Relaxed surfaces of AlSc7 (P-3m1)

Miller indices refer to the conventional cell with roughly a = 6.4 Å, c = 10.4 Å. A slab's termination, or an adsorbate's site, needn't be the most stable one. Unless it was free, the lattice is the bulk crystal's, which may come from another functional.

A (0001) slab (2 Al and 14 Sc atoms, net moment 7.5 μB), relaxed in r2SCAN:
16
Lattice="6.4322 0 0 -3.2161 5.5704 0 0 0 22.9335" pbc="T T F"
Sc 0 3.714 7.466
Sc 1.649 0.952 7.748
Sc 4.783 0.952 7.748
Sc 3.216 3.666 7.748
Sc 0 1.924 10.228
Al 3.216 1.857 10.21
Sc -1.55 4.608 10.228
Sc 1.55 4.608 10.228
Sc 1.666 0.962 12.705
Sc 4.766 0.962 12.705
Sc 3.216 3.646 12.705
Al 0 3.714 12.724
Sc 0 1.904 15.185
Sc -1.567 4.618 15.185
Sc 1.567 4.618 15.185
Sc 3.216 1.857 15.468

A (0001) slab with Sc8 beyond the crystal's formula (2 Al and 22 Sc atoms, net moment 9.4 μB), relaxed in r2SCAN:
24
Lattice="6.4322 0 0 -3.2161 5.5704 0 0 0 28.0932" pbc="T T F"
Sc 0 1.836 7.486
Sc -1.626 4.653 7.486
Sc 1.626 4.653 7.486
Sc 3.216 1.857 7.604
Sc 0 3.714 10.048
Sc 1.621 0.936 10.208
Sc 4.812 0.936 10.208
Sc 3.216 3.699 10.208
Sc 0 1.91 12.793
Al 3.216 1.857 12.813
Sc -1.562 4.615 12.793
Sc 1.562 4.615 12.793
Sc 1.654 0.955 15.3
Sc 4.778 0.955 15.3
Al 0 3.714 15.28
Sc 3.216 3.66 15.3
Sc 0 1.871 17.885
Sc -1.595 4.635 17.885
Sc 1.595 4.635 17.885
Sc 3.216 1.857 18.045
Sc 0 3.714 20.489
Sc 1.59 0.918 20.608
Sc 4.842 0.918 20.608
Sc 3.216 3.735 20.608

A (0001) slab (6 Al and 42 Sc atoms, net moment 6.7 μB), relaxed in r2SCAN:
48
Lattice="6.4322 0 0 0 11.1409 0 0 0 27.8144" pbc="T T F"
Sc 3.216 1.856 7.165
Sc 0 1.895 7.428
Sc 1.57 4.714 7.437
Sc 4.862 4.714 7.437
Sc 3.216 7.445 7.456
Sc 1.606 10.122 7.477
Sc 4.827 10.122 7.477
Al 0 7.437 7.588
Sc 1.645 0.938 9.907
Sc 4.787 0.938 9.907
Al 0 3.719 9.917
Sc 3.216 3.679 9.872
Al 3.216 9.289 9.942
Sc 1.578 6.534 9.979
Sc 4.854 6.534 9.979
Sc 0 9.231 10.012
Sc 0 1.864 12.497
Sc 1.602 4.631 12.498
Sc 4.831 4.631 12.498
Sc 3.216 7.445 12.545
Sc 1.623 10.208 12.515
Sc 4.809 10.208 12.515
Sc 3.216 1.856 12.702
Sc 0 7.421 12.728
Sc 0 3.72 15.086
Sc 3.216 9.285 15.113
Sc 1.623 0.933 15.3
Sc 4.809 0.933 15.3
Sc 3.216 3.696 15.27
Sc 1.602 6.51 15.316
Sc 4.831 6.51 15.316
Sc 0 9.277 15.318
Sc 0 1.91 17.803
Sc 1.578 4.607 17.836
Sc 4.854 4.607 17.836
Al 3.216 1.852 17.872
Al 0 7.422 17.897
Sc 3.216 7.461 17.942
Sc 1.645 10.203 17.907
Sc 4.787 10.203 17.907
Al 0 3.704 20.226
Sc 1.606 1.019 20.338
Sc 4.827 1.019 20.338
Sc 3.216 3.695 20.359
Sc 1.57 6.427 20.378
Sc 4.862 6.427 20.378
Sc 0 9.245 20.386
Sc 3.216 9.285 20.65

A (0001) slab with Al3Sc5 beyond the crystal's formula (4 Al and 12 Sc atoms, net moment 9.3 μB), relaxed in r2SCAN:
16
Lattice="6.4322 0 0 -3.2161 5.5704 0 0 0 22.9335" pbc="T T F"
Sc 1.628 0.94 7.723
Sc 4.804 0.94 7.723
Sc 3.216 3.69 7.723
Al 0 3.714 7.852
Sc 0 1.907 10.202
Al 3.216 1.857 10.19
Sc -1.565 4.617 10.202
Sc 1.565 4.617 10.202
Sc 1.651 0.953 12.732
Sc 4.781 0.953 12.732
Al 0 3.714 12.743
Sc 3.216 3.664 12.732
Al 3.216 1.857 15.081
Sc 0 1.88 15.211
Sc -1.588 4.63 15.211
Sc 1.588 4.63 15.211

A (0001) slab with Sc16 beyond the crystal's formula (2 Al and 30 Sc atoms, net moment 16.8 μB), relaxed in r2SCAN:
32
Lattice="6.4322 0 0 0 11.1409 0 0 0 22.8341" pbc="T T F"
Sc 1.614 0.839 7.422
Sc 4.818 0.839 7.422
Sc 0 3.691 7.412
Sc 3.216 3.733 7.392
Sc 1.625 6.597 7.495
Sc 4.808 6.597 7.495
Sc 0 9.264 7.544
Al 3.216 9.284 7.691
Sc 0 1.833 9.962
Sc 1.618 4.66 9.99
Sc 4.814 4.66 9.99
Sc 3.216 1.896 10.051
Sc 3.216 7.46 10.095
Sc 1.62 10.192 10.083
Sc 4.812 10.192 10.083
Sc 0 7.397 10.167
Sc 0 3.744 12.667
Sc 3.216 3.68 12.739
Sc 1.62 0.949 12.751
Sc 4.812 0.949 12.751
Sc 1.618 6.481 12.844
Sc 4.814 6.481 12.844
Sc 3.216 9.245 12.783
Sc 0 9.308 12.872
Al 3.216 1.857 15.143
Sc 0 1.877 15.29
Sc 1.625 4.544 15.339
Sc 4.808 4.544 15.339
Sc 3.216 7.408 15.442
Sc 0 7.45 15.422
Sc 1.614 10.302 15.412
Sc 4.818 10.302 15.412

A (0001) slab with Al2Sc6 beyond the crystal's formula (4 Al and 20 Sc atoms, net moment 12.8 μB), relaxed in r2SCAN:
24
Lattice="6.4322 0 0 -3.2161 5.5704 0 0 0 27.8144" pbc="T T F"
Sc 0 1.88 7.453
Sc -1.588 4.63 7.453
Sc 1.588 4.63 7.453
Al 3.216 1.857 7.583
Sc 1.639 0.947 9.943
Sc 4.793 0.947 9.943
Al 0 3.714 9.902
Sc 3.216 3.677 9.943
Sc 0 1.87 12.52
Sc -1.596 4.635 12.52
Sc 1.596 4.635 12.52
Sc 3.216 1.857 12.703
Sc 0 3.714 15.111
Sc 1.62 0.935 15.295
Sc 4.812 0.935 15.295
Sc 3.216 3.7 15.295
Sc 0 1.893 17.871
Al 3.216 1.857 17.912
Sc -1.577 4.624 17.871
Sc 1.577 4.624 17.871
Al 0 3.714 20.231
Sc 1.628 0.94 20.362
Sc 4.804 0.94 20.362
Sc 3.216 3.691 20.362
